Relaxed structures: amorphous Al57Zr43 oxynitride with 20% N

A learned potential made each cell by melting and quenching, and DFT then relaxed it at 0 K.

A cell of the glass, with its volume free (Al22N12O49Zr17), relaxed in r2SCAN+rVV10:
100
Lattice="10.5002 0 0 0 10.5002 0 0 0 10.5002" pbc="T T T"
O 9.011 0.664 0.382
O 0.546 2.56 0.355
O 2.358 7.217 0.616
O 8.166 7.433 0.796
Zr 6.204 6.931 0.943
O 5.726 3.03 1.194
Al 4.178 3.923 1.245
O 10.419 8.792 1.174
O 2.269 10.075 1.246
Al 3.676 0.659 1.423
Al 9.781 1.831 1.435
O 2.284 4.77 1.436
Zr 8.174 9.514 1.499
Al 1.591 3.189 1.611
O 3.172 2.397 1.661
N 8.367 3.028 1.661
O 10.069 5.902 1.758
O 6.053 8.807 1.84
O 4.699 5.485 2.001
Al 1.015 9.746 2.497
O 10.295 0.58 2.613
Zr 2.394 6.708 2.632
O 0.346 2.966 2.848
Al 9.969 7.466 2.761
O 4.654 0.413 2.88
Zr 6.554 2.312 2.939
O 7.532 0.554 3.057
Zr 9.186 4.363 3.187
O 6.757 6.518 3.169
N 8.746 8.728 3.312
N 1.106 8.073 3.417
Al 5.098 9.198 3.408
Al 5.109 6.244 3.569
N 3.918 7.678 3.559
N 1.985 0.169 3.87
Al 0.624 1.484 4.039
N 7.423 3.819 4.036
O 9.176 6.334 4.143
O 2.064 5.407 4.255
Al 7.712 7.53 4.29
O 5.156 2.562 4.542
O 6.39 8.754 4.59
Zr 3.508 1.234 4.841
O 1.918 2.566 4.84
Zr 8.375 10.211 4.773
O 4.762 5.405 5.058
Zr 2.234 8.993 5.137
O 4.296 9.788 5.177
Al 1.317 4.128 5.316
N 9.97 4.06 5.272
N 9.814 1.155 5.357
Al 3.166 5.924 5.599
Zr 6.258 4.018 5.693
Al 9.276 5.664 5.806
O 8.355 8.227 5.896
O 6.843 0.256 6.098
Al 5.707 9.337 6.227
Al 9.228 2.685 6.259
O 7.579 5.631 6.328
O 0.536 9.112 6.298
O 2.848 7.419 6.51
N 2.525 0.379 6.591
O 7.485 2.692 6.678
N 2.313 4.727 6.754
O 10.491 6.353 6.832
O 5.434 7.738 7.028
Zr 0.44 0.539 7.197
Al 6.36 1.392 7.442
O 4.707 2.216 7.421
Zr 9.571 8.257 7.475
O 10.261 2.52 7.747
O 5.509 4.744 7.665
Al 1.43 6.08 7.825
O 5.371 10.26 7.969
Zr 3.657 3.925 8.121
Al 3.962 7.669 8.132
N 9.251 10.146 8.067
Zr 6.555 6.384 8.194
Zr 3.308 0.671 8.414
O 3.039 6.264 8.688
O 8.421 6.967 8.659
O 2.293 2.559 8.773
O 3.179 9.034 8.894
O 7.187 1.756 9.044
O 1.323 0.18 9.093
O 0.45 7.465 9.087
Al 0.503 3.256 9.202
Al 8.24 0.342 9.361
O 1.056 5.006 9.385
N 5.39 7.596 9.619
O 9.235 4.19 9.667
Al 5.453 9.508 9.682
O 3.903 4.429 10.092
O 7.133 9.726 10.108
O 6.905 5.327 10.186
Zr 9.53 6.149 10.201
Zr 1.478 8.968 10.165
Al 2.547 5.641 10.311
O 4.463 0.349 10.382
Zr 7.43 3.372 10.386

A cell of the glass, with its volume free (Al22N12O47Zr16), relaxed in r2SCAN+rVV10:
97
Lattice="10.4088 0 0 0 10.4088 0 0 0 10.4088" pbc="T T T"
Zr 5.748 1.415 0.045
Al 3.714 6.726 0.212
Al 8.268 9.487 0.203
Zr 3.374 9.89 0.29
Al 1.081 2.141 0.352
N 1.95 3.801 0.48
Zr 6.799 5.118 0.671
O 0.502 6.522 0.77
Al 8.419 1.902 0.946
O 4.343 8.198 0.997
O 1.781 8.722 1.046
O 8.235 6.319 1.101
O 2.076 0.922 1.346
O 7.878 3.54 1.339
O 10.075 1.708 1.395
O 3.082 6.122 1.72
O 4.66 0.816 1.845
Zr 0.236 9.935 1.92
O 8.598 9.48 1.96
O 7.192 1.477 2.24
Al 2.37 4.448 2.225
Al 1.689 7.27 2.159
O 5.703 5.706 2.403
O 3.912 3.471 2.528
Al 3.146 1.802 2.564
Zr 9.523 6.18 2.568
O 0.135 7.994 2.849
O 6.2 9.097 2.793
Al 6.011 0.424 3.031
O 1.24 5.602 3.124
Zr 4.677 7.518 3.151
O 1.619 2.944 3.323
Al 7.811 3.01 3.253
Al 7.842 8.666 3.353
N 9.077 4.397 3.57
Al 5.004 4.487 3.55
N 2.732 8.094 3.647
O 0.73 0.17 3.704
O 7.945 6.956 3.72
Al 10.353 3.205 4.06
O 3.376 1.086 4.177
O 3.894 5.758 4.295
O 9.024 1.959 4.361
N 6.488 3.646 4.351
N 6.3 0.802 4.822
O 8.607 9.322 4.827
Zr 1.751 6.652 4.928
Zr 2.112 9.872 4.875
O 5.378 8.382 5.017
Zr 7.932 5.336 5.193
O 10.137 6.446 5.207
Al 5.501 2.403 5.393
O 4.161 3.617 5.364
Zr 2.399 2.557 5.498
O 0.707 3.665 5.618
Zr 8.294 0.675 5.802
O 5.957 5.866 5.896
Al 5.281 10.099 5.932
O 1.23 8.385 5.99
Al 4.294 5.285 6.109
N 1.6 0.925 6.348
Zr 9.603 8.131 6.332
Al 6.211 7.607 6.369
O 3.666 9.493 6.514
O 2.991 6.494 6.583
O 7.895 7.081 6.607
O 4.648 1.398 6.692
O 8.784 4.553 6.809
O 6.584 9.551 7.039
O 9.371 9.906 7.311
O 8.857 1.865 7.412
Zr 0.027 3.205 7.6
Al 3.409 7.993 7.556
O 2.402 3.065 7.678
Zr 2.987 0.72 7.846
O 4.64 4.613 7.751
N 5.171 7.529 7.968
Al 8.908 5.667 8.247
O 9.96 7.186 8.201
Al 5.663 5.839 8.48
Al 6.167 8.918 8.691
Al 9.406 0.606 8.764
N 2.535 9.149 8.86
N 10.21 4.584 9.005
O 7.301 5.5 9.009
O 0.449 1.694 9.135
Zr 3.631 3.6 9.325
O 2.396 6.363 9.463
O 5.153 10.085 9.509
Zr 0.778 8.128 9.567
N 3.594 1.592 9.716
O 7.345 8.355 9.768
N 7.814 0.862 9.978
O 5.621 3.306 10.084
Al 1.07 5.222 10.09
O 4.951 5.658 10.114
N 10.041 9.67 10.111

A cell of the glass, with its volume free (Al22N12O49Zr17), relaxed in r2SCAN+rVV10:
100
Lattice="10.5963 0 0 0 10.5963 0 0 0 10.5963" pbc="T T T"
O 3.884 5.702 0.023
O 0.661 6.171 0.165
Zr 0.614 8.232 0.509
O 9.754 0.415 0.569
Al 8.013 0.765 0.633
O 8.005 2.548 0.737
O 0.654 2.577 0.677
Zr 4.253 0.751 0.933
O 3.792 2.942 0.884
O 6.139 4.152 0.855
Zr 10.377 4.455 0.888
O 5.914 7.042 0.951
O 4.303 9.372 1.34
O 2.297 0.936 1.354
Al 0.508 0.799 1.589
Al 2.24 2.844 1.716
O 7.285 10.321 1.79
O 8.277 7.596 1.873
O 1.666 4.534 1.996
Al 7.484 3.669 2.067
Zr 5.067 5.523 2.068
O 0.692 9.54 2.068
N 9.128 4.639 2.443
O 3.458 7.105 2.426
O 0.346 6.975 2.685
Al 9.246 6.471 2.822
Al 7.439 8.957 2.819
O 4.777 1.11 2.856
Al 4.176 8.632 2.893
O 6.623 4.996 3.208
N 10.485 1.098 3.389
O 2.49 2.396 3.445
Zr 1.983 5.982 3.466
O 5.864 8.378 3.451
N 7.453 2.518 3.645
Al 10.458 9.837 3.606
O 3.982 5.088 3.793
O 8.884 9.071 3.893
Al 6.027 1.47 4.061
Al 3.468 1.003 4.167
Al 8.973 1.639 4.271
N 3.607 9.617 4.374
O 8.746 6.418 4.52
O 1.002 4.628 4.634
Zr 8.147 4.402 4.658
O 6.498 10.471 4.684
Zr 1.024 2.527 4.855
O 0.572 9.104 5.08
Al 5.288 9.101 5.11
O 4.688 1.857 5.278
N 9.615 3.055 5.386
Al 4.258 5.822 5.391
O 2.143 0.862 5.481
Al 2.171 9.686 5.556
N 2.533 6.541 5.672
O 5.236 7.304 5.699
Zr 9.418 7.972 5.692
O 8.846 0.669 5.762
Al 7.375 10.394 6.22
O 4.833 4.578 6.518
O 7.545 4.321 6.561
Zr 1.051 5.165 6.632
N 7.952 8.701 6.744
N 1.989 3.291 6.79
O 9.919 6.373 6.937
O 5.518 9.692 6.888
Zr 3.91 2.652 7.024
O 2.399 9.162 7.246
O 6.954 1.185 7.319
Zr 8.812 2.264 7.28
Al 2.828 7.418 7.294
Zr 6.215 7.664 7.534
Al 6.173 4.452 7.789
N 10.276 3.829 8.11
O 1.816 6.307 8.201
O 10.215 1.123 8.318
O 2.769 1.306 8.349
O 4.252 7.414 8.307
Zr 8.835 5.255 8.359
N 6.89 6.044 8.551
Al 2.496 10.176 8.74
Zr 1.127 2.586 8.751
N 5.056 3.337 8.806
O 7.676 3.415 8.775
Zr 6.095 10.563 8.81
N 6.383 8.625 9.449
O 8.025 0.199 9.495
Al 9.801 10.333 9.513
O 2.207 4.132 9.625
O 1 9.891 9.65
O 4.078 10.078 9.576
Al 2.196 5.991 9.904
O 9.458 8.492 10.008
Al 6.589 2.991 10.127
Al 3.94 3.991 10.082
O 8.876 5.592 10.341
O 2.427 7.829 10.291
Zr 4.491 7.969 10.344
O 5.937 1.309 10.445
Zr 7.679 7.328 10.482

A cell of the glass, with its volume free (Al22N12O47Zr16), relaxed in r2SCAN+rVV10:
97
Lattice="10.4909 0 0 0 10.4909 0 0 0 10.4909" pbc="T T T"
Zr 4.812 10.306 0.062
O 1.163 2.619 0.249
O 8.676 8.721 0.17
O 9.24 3.754 0.287
Zr 5.344 6.599 0.382
O 2.721 9.668 0.354
Al 10.135 7.837 0.719
O 3.4 7.104 0.808
O 6.713 0.175 0.883
O 3.833 1.786 0.921
O 7.272 5.865 0.908
O 1.719 5.44 0.968
O 9.69 6.168 0.999
O 5.891 8.302 1.131
Al 0.457 0.024 1.313
O 9.428 1.013 1.393
N 6.633 2.97 1.434
Al 2.297 2.211 1.633
O 4.898 4.908 1.625
Al 7.41 9.101 1.561
Zr 0.329 4.28 1.666
Al 2.446 8.37 1.698
O 0.612 8.822 1.811
Zr 7.639 1.493 2.338
Al 8.344 6.129 2.412
N 1.43 0.906 2.631
O 8.459 7.869 2.606
N 1.92 3.614 2.706
Zr 3.156 5.288 2.77
Al 5.997 3.969 2.862
O 3.438 9.292 2.872
O 1.995 7.083 3.142
O 7.532 10.053 3.166
O 9.746 5.276 3.346
O 9.326 2.578 3.408
Al 2.894 0.322 3.603
O 7.204 5.227 3.566
O 4.562 6.866 3.692
Al 0.06 1.322 3.861
O 4.272 1.253 3.983
O 6.805 2.565 4.036
O 4.753 4.282 4.111
Al 8.587 8.912 4.112
O 9.895 10.247 4.47
Zr 0.778 6.228 4.694
Zr 3.311 8.183 4.654
Zr 8.545 3.923 4.818
N 2.361 4.987 4.873
Al 5.611 1.596 4.976
Zr 5.852 6.374 5.095
O 9.838 7.853 5.138
O 2.255 10.023 5.061
N 7.283 7.957 5.218
O 0.447 2.179 5.409
Al 1.343 3.708 5.733
Al 3.956 3.95 5.738
O 1.786 7.592 5.858
O 6.3 0.343 6.1
N 10.232 4.854 6.067
Zr 0.657 9.349 6.137
N 4.69 8.203 6.23
O 5.257 2.717 6.292
O 7.386 5.361 6.275
Al 6.309 9.084 6.343
O 8.306 2.599 6.357
O 4.734 5.348 6.567
Zr 8.623 7.191 6.727
Al 9.835 1.885 6.804
N 2.631 3.251 6.93
O 10.02 0.219 7.188
Zr 6.446 1.804 7.743
O 10.062 8.247 7.715
O 7.47 8.712 7.699
Al 3.723 8.445 7.82
Al 10.196 4.746 7.931
O 2.205 9.405 7.85
Al 7.059 5.068 8.024
O 10.383 2.907 8.187
Al 4.297 5.58 8.227
O 3.195 6.894 8.549
N 8.717 5.655 8.552
O 6.633 3.566 8.781
Zr 8.98 9.626 8.792
O 8.214 1.066 8.852
Zr 2.249 3.335 8.856
O 1.146 5.106 8.882
O 5.89 6.147 8.861
O 4.809 9.025 9.074
N 5.169 1.351 9.195
Al 1.593 9.37 9.491
N 3.788 4.434 9.558
N 0.231 0.034 9.9
Al 2.131 6.3 9.934
Zr 9.722 1.911 9.993
O 0.993 7.726 10.015
Al 8.587 5.345 10.338
Zr 5.226 3.047 10.458

A cell of the glass, with its volume free (Al22N12O49Zr17), relaxed in r2SCAN+rVV10:
100
Lattice="10.5485 0 0 0 10.5485 0 0 0 10.5485" pbc="T T T"
Zr 9.753 4.527 0.08
O 0.709 5.869 0.057
Al 3.509 10.514 0.22
O 2.495 3.255 0.404
N 9.97 10.114 0.417
O 10.512 2.395 0.587
Zr 4.386 4.645 0.677
O 5.088 0.431 0.868
O 5.924 3.021 0.944
Al 1.103 9.575 0.924
O 8.757 6.226 1.184
Zr 8.904 8.329 1.151
O 2.133 0.51 1.258
Zr 8.876 1.454 1.433
Al 1.548 2.166 1.384
O 8.522 3.721 1.516
Al 1.425 6.382 1.633
N 5.416 8.132 1.679
O 7.676 9.952 1.842
N 0.696 8.081 1.914
Al 5.889 9.826 1.919
O 5.963 5.433 2.081
N 3.131 5.815 2.105
Al 7.718 5.159 2.246
O 3.932 3.418 2.479
O 0.771 4.994 2.689
Zr 5.526 2.357 2.826
O 7.684 1.698 3.033
Zr 4.729 6.767 3.025
O 1.531 2.528 3.114
Al 2.463 4.225 3.074
O 5.668 0.191 3.403
N 10.151 0.192 3.474
N 8.926 8.317 3.61
O 8.474 5.649 3.847
Zr 0.307 8.715 3.889
Zr 8.081 10.314 3.938
O 6.572 3.719 3.971
Al 0.393 1.67 4.222
O 9.652 2.892 4.212
Zr 10.233 4.87 4.438
O 4.531 2.041 4.689
Al 7.929 2.707 4.653
O 3.494 7.427 4.702
O 2.732 4.353 4.84
N 6.077 6.524 4.834
O 0.658 6.699 4.893
O 6.841 9.037 4.991
Al 5.554 0.662 5.108
Zr 7.948 7.339 5.155
N 7.3 1.182 5.541
Al 6.41 4.804 5.467
Al 3.731 3.165 5.801
O 0.793 1.473 5.945
O 8.016 4.039 5.932
Zr 5.081 8.11 5.911
O 0.679 9.201 5.885
Zr 2.291 6.094 6.048
O 4.65 10.13 6.083
O 0.385 4.306 6.224
O 5.015 4.225 6.322
O 9.057 7.275 7.005
Al 1.214 0.002 7.054
O 3.421 1.965 7.076
Al 0.244 2.828 7.226
O 4.012 6.936 7.183
Al 0.074 8.1 7.211
Al 7.461 1.279 7.361
O 6.613 8.013 7.353
O 2.775 4.557 7.549
O 6.848 5.493 7.496
Al 4.073 0.378 7.636
O 9.132 2.395 7.727
Al 7.989 3.991 7.736
O 2.727 9.775 7.656
N 1.366 6.956 7.789
O 8.182 10.358 8.067
O 5.853 0.374 8.198
O 6.786 2.748 8.167
Zr 4.835 5.219 8.233
O 0.115 9.569 8.217
Al 7.818 6.799 8.345
O 0.987 1.43 8.352
Al 6.733 9.304 8.601
Zr 2.639 2.85 8.912
O 0.713 3.926 8.867
Zr 3.062 7.918 8.875
O 8.725 5.101 8.99
Al 1.568 5.539 8.975
Zr 9.727 0.536 9.163
N 4.546 3.538 9.349
O 3.706 1.02 9.387
O 5.022 8.682 9.376
N 3.253 6.052 9.702
Zr 5.779 1.961 9.796
N 7.645 8.083 9.854
O 5.789 5.883 10.017
O 7.929 1.394 10.264
Al 5.923 7.567 10.527
O 2.507 9.078 10.48

A cell of the glass, with its volume free (Al22N12O49Zr17), relaxed in r2SCAN+rVV10:
100
Lattice="10.4577 0 0 0 10.4577 0 0 0 10.4577" pbc="T T T"
O 5.133 2.637 0.077
Al 8.772 0.331 0.153
O 6.096 8.353 0.445
O 6.778 5.784 0.454
Al 2.966 9.191 0.559
O 7.173 0.859 0.745
Zr 2.937 5.448 0.744
Al 5.861 10.106 0.752
N 1.193 1.85 0.948
Zr 3.344 1.831 0.988
O 1.118 6.41 1.01
Zr 10.225 3.259 1.119
Al 5.356 6.853 1.088
Zr 6.415 3.509 1.399
O 3.616 7.62 1.374
O 4.194 10.32 1.366
O 8.376 7.941 1.686
O 1.607 9.451 1.67
O 4.803 5.013 1.819
N 9.415 0.209 2.063
O 8.364 2.972 2.064
O 9.945 4.971 2.25
Zr 10.253 8.76 2.183
O 2.199 4.468 2.416
N 5.8 2.165 2.718
O 6.407 9.914 2.682
Zr 0.966 0.874 2.917
Al 1.03 5.83 2.891
Zr 7.681 1.14 2.984
N 2.936 1.656 2.998
N 5.606 7.234 2.985
Al 7.095 8.296 2.958
O 0.336 2.775 3.215
Al 3.876 7.966 3.186
O 10.369 7.173 3.398
Al 5.386 5.503 3.484
O 7.013 4.737 3.628
O 2.589 6.817 3.681
Zr 4.675 0.826 3.893
Zr 9.34 4.052 3.928
O 0.549 9.641 4.065
Zr 2.357 3.272 4.276
O 8.146 8.578 4.384
N 3.839 9.258 4.526
O 4.25 4.845 4.692
N 0.847 5.017 4.716
O 8.711 2.244 4.785
O 6.726 0.702 4.97
O 1.312 1.536 5.158
O 4.093 2.247 5.242
Zr 9.813 7.074 5.301
Al 7.098 4.945 5.406
O 8.803 5.274 5.547
Zr 2.427 6.133 5.602
Zr 1.801 9.596 5.729
Al 7.559 9.691 5.651
O 6.276 6.367 5.801
O 6.439 3.462 6.022
Al 4.642 3.71 6.135
N 1.078 7.67 6.204
Al 4.537 8.767 6.221
Al 7.496 1.981 6.258
O 2.764 4.11 6.412
O 8.666 0.261 6.614
Zr 10.372 1.576 6.619
O 8.68 7.911 6.826
N 6.249 9.061 6.825
O 3.852 7.203 6.941
Al 6.969 7.384 6.995
O 3.485 9.953 6.992
O 8.865 2.859 7.316
N 0.742 10.345 7.336
O 6.58 1.461 7.773
O 4.907 4.181 8.03
Zr 9.835 9.074 8.174
O 3.862 1.925 8.291
Al 6.627 10.199 8.29
O 0.997 2.348 8.369
Zr 2.592 3.614 8.397
O 6.993 6.524 8.494
Al 3.673 0.072 8.619
Al 3.367 7.029 8.66
Al 5.534 2.533 8.778
Al 8.753 3.346 8.985
N 2.073 5.722 8.978
Al 6.019 5.241 9.207
O 3.146 8.617 9.343
N 8.02 9.476 9.272
O 7.049 3.709 9.364
O 9.841 7.367 9.448
O 5.277 10.376 9.412
Al 0.902 1.085 9.738
O 9.885 4.526 9.808
Al 0.446 6.022 9.8
O 4.56 6.194 9.838
O 10.365 10.103 9.946
O 2.573 0.427 9.954
O 9.309 2.001 10.02
Zr 7.854 7.523 10.197
O 2.839 3.617 10.407
